Relaxed structures from a DFT study of an O vacancy in amorphous InGaZnO4 of low density (5.53 g/cm³)

They can include metastable forms and reference structures, such as a clean host or a free molecule. Learned potentials proposed many of the starting structures, and made any amorphous part.

A periodic cell (Ga24In24O95Zn24, charge +2), relaxed in r2SCAN:
167
Lattice="13.0894 0 0 0 13.0894 0 0 0 13.0894" pbc="T T T"
Ga 4.09 0.8 0.132
O 7.71 2.098 0.126
Ga 9.451 2.481 0.086
In 1.444 7.369 0.062
O 8.01 9.576 0.102
Zn 3.701 4.068 0.161
O 9.835 6.916 0.224
O 9.533 4.335 0.279
O 11.627 12.152 0.312
In 12.861 10.486 0.384
In 9.697 10.86 0.359
O 4.703 2.458 0.654
O 1.786 3.523 0.7
O 4.184 10.298 0.745
Zn 11.492 7.654 0.86
O 5.402 7.881 0.898
O 12.974 6.216 1.032
Zn 5.725 11.546 1.04
Zn 2.615 11.212 1.136
Ga 6.431 2.08 1.323
O 2.897 0.082 1.402
O 10.533 1.915 1.467
O 11.214 9.528 1.47
Zn 7.132 8.72 1.558
O 0.26 1.046 1.73
O 4.253 5.181 1.829
O 2.478 7.733 1.764
In 9.28 5.715 1.945
O 5.959 0.38 1.985
Ga 5.658 6.413 2.02
O 9.318 12.129 1.967
O 7.461 6.697 2.12
O 1.007 10.584 2.058
In 11.213 0.07 2.205
Ga 1.087 2.636 2.177
Zn 4.176 8.917 2.174
O 6.621 10.497 2.333
O 6.147 3.199 2.821
O 12.766 3.696 2.768
Ga 11.054 2.905 2.921
Zn 4.175 3.495 2.916
O 10.964 6.953 2.939
Ga 8.076 11.355 3.045
In 12.787 5.755 3.075
Zn 3.098 6.253 3.138
O 9.911 4.246 3.344
Zn 1.569 8.643 3.299
Zn 2.727 0.443 3.35
O 2.504 2.435 3.39
O 3.124 9.743 3.518
O 4.834 7.27 3.572
In 11.094 9.684 3.564
O 11.8 11.67 3.562
O 9.008 9.907 3.674
Ga 0.48 11.286 3.683
Ga 5.859 0.206 3.774
O 11.3 1.402 3.976
O 1.398 6.665 3.988
O 7.419 12.497 4.328
O 4.242 12.774 4.372
Ga 6.756 3.115 4.53
O 0.207 9.563 4.488
O 3.569 4.61 4.593
O 1.622 12.36 4.581
Ga 10.742 6.833 4.832
O 8.36 2.411 5.029
Ga 5.527 8.205 5.038
O 5.857 1.601 5.126
O 7.331 7.864 5.085
In 3.548 10.897 5.104
O 12.149 5.694 5.17
O 9.216 6.021 5.29
O 10.522 8.583 5.333
Ga 8.665 9.096 5.281
Zn 2.384 3.24 5.377
O 6.484 4.697 5.406
O 5.392 9.965 5.411
In 9.48 4.046 5.555
Ga 11.344 1.267 5.808
Ga 4.761 5.174 5.84
Zn 0.851 6.314 5.815
In 8.027 0.549 5.947
O 11.039 3.045 6.315
Ga 0.747 9.608 6.333
O 2.689 1.698 6.394
O 5.191 6.92 6.443
O 9.973 0.236 6.492
In 4.526 0.759 6.527
In 7.536 6.299 6.51
O 2.555 9.648 6.528
O 1.274 4.562 6.73
O 8.281 10.129 6.698
In 1.382 13.024 6.681
O 12.852 1.192 6.831
O 0.369 7.876 6.87
Zn 6.46 10.646 6.889
O 3.385 12.145 6.934
O 0.02 11.16 7.048
O 6.448 12.699 7.083
In 12.422 4.069 7.345
O 8.578 4.578 7.555
O 4.333 4.671 7.56
O 8.45 7.385 8.021
O 11.574 5.857 8.115
Ga 12.216 7.577 8.131
Zn 2.455 4.472 8.271
Zn 4.539 6.602 8.282
Zn 9.042 9.255 8.258
O 5.356 9.719 8.287
In 3.458 10.572 8.302
Zn 9.616 0.267 8.436
In 11.601 11.193 8.491
O 4.992 1.411 8.634
O 8.062 1.442 8.556
O 11.107 8.989 8.578
Ga 6.554 0.396 8.806
O 9.504 11.33 8.788
O 1.442 0.172 8.879
In 9.603 5.945 8.912
Zn 12.889 1.252 8.983
Zn 4.915 3.41 9.037
Zn 8.092 3.361 9.051
O 12.352 3.113 9.23
O 2.789 6.388 9.227
O 11.316 0.143 9.269
O 1.893 9.958 9.456
O 3.039 3.238 9.591
In 3.068 1.169 9.808
O 6.477 4.14 9.799
O 5.584 7.085 9.849
O 0.044 7.51 9.808
Zn 1.933 8.146 9.848
Ga 6.056 8.894 9.767
O 3.619 12.108 9.997
O 7.858 9.19 10.054
O 6.636 12.166 10.053
O 9.588 4.262 10.278
O 12.393 10.896 10.448
In 1.27 11.716 10.467
Ga 11.183 3.3 10.643
In 8.463 11.139 10.574
Zn 12.845 5.874 10.685
O 10.318 6.916 10.706
In 11.723 8.869 10.747
Ga 6.224 5.598 10.881
Ga 3.153 6.056 11.033
Ga 5.091 11.678 11.019
O 5.279 9.847 11.149
O 0.128 0.54 11.213
In 11.218 13.03 11.43
O 7.795 6.196 11.603
O 10.1 9.716 11.628
O 10.501 1.969 11.685
O 11.957 4.606 11.733
O 2.944 7.854 11.662
O 4.561 5.175 11.778
O 1.478 5.659 11.778
In 8.68 8.136 11.842
O 2.855 1.145 11.897
Ga 9.64 5.494 11.929
O 9.3 12.357 11.935
Zn 4.42 8.835 12.542
O 12.893 8.578 12.561
O 1.428 11.496 12.573
O 5.262 12.617 12.578
In 1.131 0.546 13.011
Zn 0.329 4.519 13.044

A periodic cell (Ga24In24O95Zn24, charge +2), relaxed in HSE06:
167
Lattice="13.0894 0 0 0 13.0894 0 0 0 13.0894" pbc="T T T"
Ga 4.075 0.814 0.113
Ga 9.447 2.477 0.085
In 1.435 7.39 0.073
O 8.049 9.548 0.099
O 7.712 2.096 0.152
Zn 3.723 4.081 0.174
O 9.827 6.9 0.206
O 9.526 4.329 0.255
In 9.7 10.849 0.344
O 11.619 12.134 0.304
In 12.857 10.484 0.405
O 4.715 2.459 0.621
O 1.803 3.54 0.714
O 4.173 10.314 0.768
Zn 11.469 7.643 0.882
O 5.394 7.898 0.922
O 12.988 6.228 1.035
Zn 5.702 11.572 1.05
Zn 2.602 11.238 1.115
Ga 6.417 2.079 1.325
O 2.894 0.1 1.394
O 10.534 1.91 1.458
Zn 7.128 8.725 1.538
O 11.217 9.524 1.498
O 0.258 1.061 1.691
O 4.263 5.188 1.845
O 2.467 7.743 1.767
In 9.265 5.682 1.92
O 5.943 0.388 1.993
Ga 5.658 6.427 2.03
O 9.338 12.114 1.952
O 7.46 6.668 2.105
O 1.01 10.595 2.058
In 11.215 0.073 2.185
Ga 1.088 2.637 2.166
Zn 4.155 8.93 2.187
O 6.642 10.512 2.307
O 12.758 3.693 2.748
O 6.13 3.178 2.838
Ga 11.05 2.9 2.912
Zn 4.166 3.516 2.95
O 10.936 6.871 2.887
Ga 8.074 11.382 3.027
In 12.792 5.743 3.06
Zn 3.102 6.271 3.138
O 9.872 4.208 3.328
Zn 1.563 8.634 3.322
Zn 2.728 0.445 3.356
O 2.488 2.437 3.393
O 11.823 11.694 3.547
O 4.84 7.27 3.584
O 3.114 9.727 3.558
In 11.074 9.75 3.571
O 9.005 9.967 3.709
Ga 0.495 11.284 3.687
Ga 5.845 0.219 3.778
O 11.299 1.395 3.958
O 1.393 6.65 3.98
O 7.422 12.531 4.302
O 4.241 12.755 4.368
Ga 6.739 3.113 4.544
O 0.201 9.578 4.498
O 3.573 4.601 4.623
O 1.619 12.364 4.59
Ga 10.722 6.819 4.77
Ga 5.539 8.191 5.049
O 5.827 1.603 5.127
O 8.333 2.415 5.061
O 12.144 5.718 5.128
O 7.342 7.85 5.086
In 3.56 10.889 5.119
O 9.229 5.993 5.292
O 10.511 8.567 5.263
Ga 8.662 9.094 5.272
Zn 2.37 3.231 5.386
O 6.48 4.686 5.433
O 5.392 9.948 5.426
In 9.489 4.024 5.547
Ga 11.356 1.267 5.787
Zn 0.825 6.31 5.809
In 8.031 0.542 5.931
Ga 4.763 5.175 5.861
O 11.094 3.064 6.248
Ga 0.745 9.613 6.339
O 2.69 1.683 6.392
O 9.967 0.269 6.481
In 4.524 0.76 6.536
In 7.561 6.282 6.501
O 5.202 6.915 6.45
O 2.547 9.677 6.55
O 8.276 10.087 6.71
In 1.39 13.018 6.682
O 12.845 1.153 6.825
O 1.252 4.559 6.752
O 0.369 7.88 6.873
Zn 6.464 10.639 6.901
O 3.395 12.151 6.933
O 0.01 11.151 7.064
O 6.47 12.71 7.076
In 12.416 4.058 7.367
O 8.611 4.561 7.551
O 4.328 4.687 7.577
O 8.454 7.345 8.024
O 11.594 5.852 8.12
Ga 12.227 7.574 8.139
Zn 2.459 4.488 8.286
Zn 4.54 6.612 8.291
Zn 9.046 9.217 8.262
O 5.35 9.747 8.314
In 3.461 10.598 8.311
Zn 9.623 0.263 8.423
In 11.596 11.176 8.498
O 5 1.404 8.624
O 8.072 1.44 8.584
O 11.109 8.972 8.58
Ga 6.566 0.402 8.801
O 9.51 11.32 8.771
O 1.445 0.16 8.883
In 9.626 5.928 8.902
Zn 12.872 1.221 8.966
Zn 4.91 3.402 9.04
Zn 8.09 3.363 9.056
O 12.315 3.081 9.215
O 2.794 6.404 9.25
O 11.309 0.114 9.282
O 1.933 9.977 9.488
O 3.035 3.21 9.575
In 3.065 1.158 9.802
O 6.471 4.151 9.795
O 0.043 7.519 9.819
Ga 6.054 8.911 9.782
O 5.585 7.105 9.855
Zn 1.93 8.165 9.872
O 3.643 12.127 9.991
O 7.86 9.193 10.056
O 6.654 12.176 10.051
O 9.596 4.265 10.282
O 12.407 10.866 10.422
In 8.474 11.137 10.547
In 1.252 11.715 10.468
Ga 11.184 3.297 10.652
Zn 12.86 5.881 10.7
O 10.312 6.902 10.694
In 11.732 8.87 10.751
Ga 6.221 5.608 10.872
Ga 5.108 11.696 11.012
Ga 3.163 6.093 11.054
O 0.111 0.515 11.216
O 5.298 9.867 11.167
In 11.207 13.037 11.435
O 7.783 6.208 11.601
O 10.113 9.705 11.62
O 10.493 1.965 11.684
O 12.004 4.575 11.718
O 2.942 7.878 11.686
O 4.565 5.197 11.778
O 1.491 5.694 11.795
In 8.701 8.132 11.828
O 2.834 1.141 11.885
Ga 9.603 5.495 11.914
O 9.308 12.328 11.917
O 12.891 8.593 12.572
Zn 4.421 8.865 12.558
O 1.406 11.5 12.569
O 5.247 12.631 12.571
In 1.126 0.542 12.995
Zn 0.353 4.533 13.049

A periodic cell (Ga24In24O95Zn24, charge +2), relaxed in r2SCAN:
167
Lattice="13.0894 0 0 0 13.0894 0 0 0 13.0894" pbc="T T T"
In 1.511 0.384 0.02
In 1.301 7.519 0.013
Ga 9.629 2.372 0.058
Zn 3.336 4.511 0.131
Zn 0.361 4.594 0.072
O 9.632 4.225 0.264
O 9.703 6.856 0.258
In 9.666 10.785 0.316
Ga 7.377 0.201 0.361
O 7.915 9.323 0.389
O 11.482 12.025 0.385
Ga 4.405 12.77 0.433
Zn 6.284 10.42 0.452
In 12.913 10.368 0.553
O 4.253 10.783 0.577
O 1.813 3.436 0.657
Zn 11.354 7.613 0.939
O 4.927 8.044 0.871
O 12.97 6.277 1.063
O 1.504 9.031 1.37
O 8.326 12.036 1.392
O 5.805 0.354 1.507
O 0.358 1.175 1.543
O 10.509 1.752 1.568
O 11.056 9.569 1.58
Zn 2.465 10.963 1.552
O 2.963 12.981 1.649
O 4.223 5.094 1.802
Ga 5.408 6.492 1.783
In 9.19 5.59 1.918
O 7.252 6.465 1.875
Zn 7.525 8.417 2.121
In 11.755 0.118 2.177
Ga 1.09 2.722 2.182
O 0.6 11.509 2.154
Zn 4.591 9.284 2.378
O 6.396 10.164 2.489
O 12.718 3.796 2.58
Ga 11.074 2.9 2.901
O 10.823 6.872 2.887
Ga 7.658 11.428 3.017
Zn 4.059 3.612 3.059
In 12.795 5.829 3.09
Ga 5.726 0.694 3.299
O 9.95 4.251 3.344
Zn 1.579 8.721 3.288
O 3.098 10.036 3.319
Zn 2.703 0.566 3.483
O 2.381 2.502 3.476
O 5.593 2.52 3.493
O 4.859 7.405 3.462
In 11.054 9.941 3.616
O 1.451 6.851 3.774
O 11.648 1.473 3.933
O 9.019 10.57 3.892
O 11.681 11.891 3.876
Zn 3.278 6.387 4.003
Ga 0.393 11.468 3.954
O 7.21 12.91 3.99
O 7.624 8.144 4.118
O 4.396 13.054 4.382
O 0.275 9.673 4.518
O 3.657 4.584 4.721
O 1.725 12.393 4.75
O 8.291 2.519 4.81
Ga 10.717 6.872 4.788
Ga 5.936 8.127 4.797
Ga 6.55 3.141 4.943
In 3.648 11.08 5.032
O 12.291 5.966 5.132
Ga 8.688 9.238 5.141
O 10.485 8.68 5.176
O 9.224 6.079 5.44
In 9.481 4.029 5.499
O 6.364 4.854 5.466
O 5.264 9.739 5.473
Zn 2.422 3.326 5.568
Ga 11.406 1.279 5.748
In 7.954 0.641 5.798
Zn 1.163 6.4 5.903
O 11.174 3.109 6.099
O 3.174 6.783 6.076
Ga 4.621 5.453 6.154
O 6.244 1.913 6.271
O 9.922 0.363 6.369
O 2.694 1.677 6.414
O 5.741 7.131 6.376
Ga 0.792 9.608 6.378
O 2.636 9.736 6.493
In 4.569 0.845 6.559
In 7.555 6.066 6.746
O 7.97 9.499 6.747
O 1.317 4.526 6.812
Zn 4.064 8.334 6.804
In 1.446 13.075 6.797
O 12.829 1.135 6.904
O 3.522 12.164 6.913
O 0.445 7.919 6.985
Zn 6.383 10.531 6.965
O 6.595 12.463 6.99
O 0.052 11.147 7.069
In 12.508 3.945 7.355
O 4.331 4.415 7.591
O 8.699 4.359 7.585
O 11.614 5.753 8.027
Ga 12.271 7.45 8.188
Zn 9.753 0.176 8.309
O 8.396 7.093 8.28
Zn 9.019 8.937 8.272
O 5.067 9.436 8.288
Zn 2.583 4.456 8.422
In 3.394 10.764 8.412
In 11.648 11.009 8.524
O 9.552 11.171 8.546
O 11.059 8.819 8.581
Ga 6.675 0.272 8.651
O 8.2 1.281 8.681
O 5.069 1.19 8.771
O 1.569 0.031 8.994
Zn 12.964 1.111 9.047
Zn 4.979 3.236 8.99
In 9.747 5.731 8.961
Zn 8.127 3.179 9.075
O 12.389 2.951 9.19
O 11.379 13.072 9.319
O 1.779 9.977 9.361
O 2.323 6.123 9.55
O 3.107 3.013 9.68
O 6.785 11.887 9.746
O 6.54 4.002 9.8
Zn 1.769 8.151 9.767
Ga 5.899 8.657 9.801
O 13.055 7.409 9.908
In 3.251 0.999 10.05
O 7.717 9.047 10.027
O 3.812 11.963 10.108
O 5.261 6.962 10.155
O 9.73 4.156 10.399
In 8.609 11.005 10.373
O 12.264 10.724 10.532
Zn 0.649 5.61 10.551
In 1.132 11.569 10.596
Ga 11.419 3.32 10.706
O 10.162 6.867 10.756
In 11.529 8.64 10.801
Ga 6.185 5.422 10.883
Ga 5.398 11.538 10.887
Ga 3.511 6.376 11.003
O 5.39 9.731 11.252
O 0.296 0.371 11.36
O 12.45 4.602 11.525
O 2.791 8.083 11.546
In 11.296 12.967 11.487
O 9.857 9.615 11.612
O 7.713 6.051 11.66
O 10.835 1.944 11.772
O 9.271 12.281 11.837
O 4.601 5.145 11.862
Ga 9.528 5.429 11.936
In 8.468 8.018 11.864
O 3.428 0.641 12.186
O 1.939 5.728 12.234
Zn 4.041 9.132 12.545
O 6.104 12.211 12.471
O 12.574 8.533 12.61
O 1.467 11.311 12.656
O 7.955 1.774 12.941

A periodic cell (Ga24In24O95Zn24, charge +2), relaxed in HSE06:
167
Lattice="13.0894 0 0 0 13.0894 0 0 0 13.0894" pbc="T T T"
In 1.5 0.348 0.027
In 1.288 7.528 0.022
Ga 9.624 2.377 0.054
Zn 3.344 4.521 0.14
Zn 0.369 4.605 0.071
O 9.607 4.228 0.252
O 9.694 6.849 0.253
In 9.667 10.797 0.299
Ga 7.341 0.221 0.388
O 7.925 9.329 0.375
O 11.478 12.027 0.394
Ga 4.388 12.762 0.436
Zn 6.295 10.434 0.453
In 12.906 10.368 0.559
O 4.253 10.778 0.586
O 1.814 3.457 0.674
Zn 11.343 7.609 0.943
O 4.957 8.044 0.883
O 12.974 6.282 1.072
O 1.496 9.023 1.376
O 8.311 12.037 1.372
O 5.779 0.362 1.518
O 0.367 1.169 1.544
O 10.524 1.763 1.553
O 11.045 9.577 1.579
Zn 2.464 10.946 1.557
O 2.95 12.966 1.647
O 4.245 5.087 1.806
Ga 5.418 6.489 1.796
In 9.185 5.573 1.905
O 7.26 6.453 1.887
Zn 7.52 8.412 2.1
In 11.755 0.133 2.167
Ga 1.09 2.72 2.179
O 0.602 11.492 2.152
Zn 4.604 9.292 2.382
O 6.408 10.17 2.481
O 12.722 3.793 2.594
Ga 11.074 2.903 2.896
O 10.817 6.831 2.864
Ga 7.661 11.436 3.004
Zn 4.063 3.608 3.071
In 12.802 5.824 3.088
Ga 5.716 0.692 3.313
O 9.924 4.229 3.332
Zn 1.573 8.721 3.296
O 3.104 10.029 3.33
Zn 2.698 0.556 3.487
O 2.379 2.494 3.469
O 5.604 2.518 3.491
O 4.863 7.4 3.466
In 11.033 9.974 3.599
O 1.455 6.843 3.776
O 11.691 11.897 3.849
O 11.626 1.472 3.927
O 9.014 10.591 3.893
Ga 0.396 11.463 3.947
Zn 3.283 6.38 4.018
O 7.21 12.913 3.98
O 7.618 8.161 4.108
O 4.391 13.039 4.384
O 0.281 9.682 4.527
O 3.66 4.576 4.735
O 8.29 2.522 4.841
Ga 10.705 6.865 4.754
Ga 5.941 8.118 4.797
O 1.718 12.382 4.76
Ga 6.55 3.13 4.948
In 3.641 11.072 5.04
O 12.283 5.979 5.11
O 10.478 8.675 5.115
Ga 8.689 9.243 5.123
O 9.229 6.062 5.43
In 9.491 4.021 5.496
O 6.365 4.83 5.5
O 5.256 9.727 5.474
Zn 2.415 3.322 5.58
Ga 11.4 1.284 5.741
In 7.949 0.629 5.788
Zn 1.166 6.405 5.904
O 11.19 3.118 6.094
O 3.19 6.78 6.078
O 6.228 1.87 6.235
Ga 4.625 5.446 6.167
O 9.91 0.382 6.362
O 2.69 1.66 6.409
O 5.76 7.117 6.367
Ga 0.796 9.61 6.381
O 2.638 9.74 6.506
In 4.555 0.837 6.572
In 7.569 6.054 6.737
O 7.99 9.504 6.73
O 1.301 4.523 6.823
Zn 4.075 8.341 6.795
In 1.448 13.065 6.802
O 12.818 1.089 6.886
O 3.52 12.156 6.914
O 0.441 7.923 6.983
Zn 6.394 10.521 6.954
O 6.62 12.453 6.999
O 0.054 11.13 7.094
In 12.489 3.979 7.359
O 4.326 4.413 7.6
O 8.718 4.367 7.585
O 11.613 5.772 8.04
Ga 12.276 7.464 8.193
Zn 9.75 0.176 8.302
O 8.398 7.081 8.266
Zn 9.016 8.925 8.264
O 5.071 9.443 8.295
Zn 2.588 4.457 8.437
In 3.41 10.772 8.421
In 11.642 11.004 8.526
O 9.56 11.171 8.543
Ga 6.682 0.273 8.649
O 11.057 8.816 8.582
O 8.199 1.288 8.682
O 5.074 1.187 8.758
O 1.56 0.038 9.002
Zn 12.934 1.109 8.997
Zn 4.976 3.231 9.004
In 9.748 5.743 8.963
Zn 8.123 3.189 9.069
O 12.361 2.954 9.167
O 11.373 13.061 9.328
O 1.822 10 9.396
O 2.325 6.123 9.568
O 3.109 2.991 9.685
O 6.537 4.014 9.804
Zn 1.765 8.177 9.811
Ga 5.902 8.669 9.809
O 6.815 11.914 9.773
O 13.058 7.426 9.912
O 7.72 9.052 10.029
In 3.25 0.99 10.051
O 3.856 11.989 10.081
O 5.261 6.979 10.169
O 9.74 4.18 10.398
In 8.627 11.002 10.361
O 12.272 10.694 10.504
Zn 0.654 5.629 10.564
In 1.102 11.574 10.593
Ga 11.42 3.329 10.698
O 10.158 6.877 10.754
In 11.527 8.642 10.804
Ga 6.181 5.434 10.882
Ga 5.418 11.555 10.887
Ga 3.509 6.383 11.011
O 5.396 9.75 11.251
O 0.279 0.347 11.386
O 12.473 4.585 11.516
In 11.291 12.991 11.492
O 2.795 8.081 11.569
O 9.86 9.613 11.609
O 7.707 6.072 11.652
O 10.824 1.958 11.761
O 9.307 12.265 11.813
O 4.598 5.151 11.854
Ga 9.51 5.437 11.931
In 8.478 8.025 11.861
O 3.402 0.619 12.185
O 1.936 5.75 12.252
O 6.088 12.225 12.484
O 12.568 8.539 12.615
Zn 4.066 9.124 12.551
O 1.447 11.295 12.647
O 7.956 1.766 12.947

A periodic cell (Ga24In24O95Zn24, charge +2), relaxed in r2SCAN:
167
Lattice="13.0894 0 0 0 13.0894 0 0 0 13.0894" pbc="T T T"
O 7.802 1.957 0.017
In 1.359 7.473 0.002
Ga 4.129 0.762 0.129
Ga 9.522 2.432 0.079
O 8.097 9.559 0.22
In 1.032 0.035 0.283
O 9.511 4.289 0.303
O 9.79 6.878 0.266
In 9.797 10.851 0.366
O 11.737 12.053 0.381
O 1.773 3.481 0.487
O 4.779 2.469 0.557
In 12.982 10.243 0.576
Zn 11.471 7.593 0.856
O 4.311 10.397 0.865
Zn 5.822 11.624 1.04
O 13.063 6.209 1.054
O 5.514 7.984 1.132
Ga 6.537 2.05 1.222
O 2.928 0.064 1.332
Zn 2.585 10.795 1.423
O 10.557 1.882 1.499
O 1.386 8.888 1.466
O 11.229 9.473 1.555
Zn 7.371 8.622 1.679
O 0.227 1.097 1.86
O 6.006 0.383 1.954
Ga 1.131 2.672 2.019
In 9.289 5.64 1.991
O 9.308 12.079 1.992
O 4.269 5.354 2.129
O 0.867 11.478 2.058
Zn 4.23 3.45 2.189
Ga 5.682 6.508 2.232
In 11.208 0.034 2.252
O 7.515 6.681 2.306
O 6.587 10.458 2.42
Zn 4.781 9.336 2.515
O 6.273 3.222 2.668
O 12.852 3.726 2.749
Ga 11.155 2.896 2.916
O 10.975 6.883 2.94
O 2.658 2.47 3.146
In 12.865 5.785 3.081
Ga 8.075 11.329 3.096
Zn 2.708 0.391 3.246
O 9.96 4.186 3.382
Zn 1.631 8.669 3.363
O 3.119 9.904 3.369
Zn 3.261 6.134 3.576
In 11.09 9.678 3.628
Ga 5.834 0.248 3.746
O 4.802 7.478 3.727
O 8.981 9.852 3.712
Ga 0.365 11.479 3.799
O 11.647 11.704 3.761
O 11.298 1.414 4.013
O 1.493 6.797 3.967
O 7.397 12.528 4.329
O 4.225 12.739 4.295
Ga 6.666 3.133 4.436
O 0.237 9.67 4.462
O 1.627 12.444 4.67
Ga 10.74 6.76 4.824
O 5.657 1.686 4.994
O 3.338 4.762 4.975
O 8.229 2.396 5.074
Zn 2.69 2.987 5.052
In 3.495 10.94 5.102
O 12.262 5.765 5.152
O 7.313 7.872 5.183
O 9.197 5.969 5.27
Ga 5.516 8.218 5.265
Ga 8.677 9.067 5.346
O 6.383 4.685 5.385
O 10.53 8.518 5.368
O 5.338 10.002 5.481
In 9.423 3.982 5.561
Ga 11.376 1.323 5.833
Zn 0.944 6.379 5.86
In 8.101 0.505 5.952
Ga 4.726 5.095 6.065
O 11.043 3.095 6.345
Ga 0.718 9.688 6.322
O 2.734 1.728 6.401
In 4.566 0.766 6.542
In 7.52 6.241 6.514
O 2.536 9.665 6.498
O 10.024 0.299 6.574
O 5.204 6.878 6.58
O 8.277 10.171 6.712
In 1.414 13.066 6.726
O 12.889 1.244 6.829
Zn 6.452 10.688 6.935
O 0.386 7.974 6.957
O 13.079 11.231 7.021
O 3.421 12.158 6.969
O 1.155 4.917 7.132
O 6.467 12.76 7.076
In 12.352 4.225 7.376
O 8.498 4.558 7.568
O 4.358 4.657 7.796
O 11.269 5.979 7.862
Ga 11.988 7.641 7.967
O 8.314 7.391 8.051
Zn 8.942 9.26 8.298
O 5.363 9.719 8.334
In 3.466 10.568 8.32
Zn 4.587 6.609 8.414
In 11.545 11.283 8.442
Zn 9.643 0.385 8.542
Zn 2.431 4.5 8.451
O 10.975 9.084 8.5
O 8.053 1.465 8.625
O 4.971 1.396 8.669
Ga 6.56 0.411 8.838
O 9.467 11.463 8.794
O 1.399 0.186 8.902
Zn 12.882 1.343 8.869
In 9.469 5.96 8.957
Zn 8.078 3.36 9.109
O 12.34 3.185 9.235
Zn 4.905 3.372 9.207
Zn 1.658 8.055 9.154
O 11.372 0.225 9.323
O 2.801 6.516 9.262
O 1.883 9.882 9.402
O 12.933 7.499 9.63
In 3.043 1.102 9.808
O 3.007 3.228 9.783
Ga 6.043 8.904 9.843
O 6.496 4.089 9.914
O 5.574 7.102 9.987
O 6.628 12.137 10.036
O 7.845 9.235 10.086
O 3.577 12.052 10.053
O 9.568 4.254 10.302
O 12.359 10.908 10.355
In 1.269 11.604 10.538
In 8.504 11.195 10.605
Ga 11.194 3.338 10.663
Zn 12.761 5.992 10.713
O 10.215 6.932 10.713
In 11.648 8.921 10.666
Ga 6.175 5.554 10.964
Ga 5.096 11.657 11.04
Ga 3.155 6.249 11.1
O 5.302 9.844 11.242
O 0.332 0.338 11.443
In 11.36 13.004 11.476
O 4.432 5.03 11.605
O 10.033 9.749 11.588
O 10.637 1.964 11.716
O 11.888 4.697 11.748
O 1.409 5.782 11.678
O 7.743 6.184 11.681
O 3.07 1.402 11.853
In 8.656 8.14 11.869
Ga 9.604 5.479 11.968
O 9.409 12.384 11.968
O 3.121 7.809 12.055
Zn 3.332 3.358 12.176
O 12.658 8.45 12.446
O 5.348 12.652 12.542
O 1.506 11.15 12.587
Zn 4.532 8.889 12.758
Zn 0.343 4.582 12.982
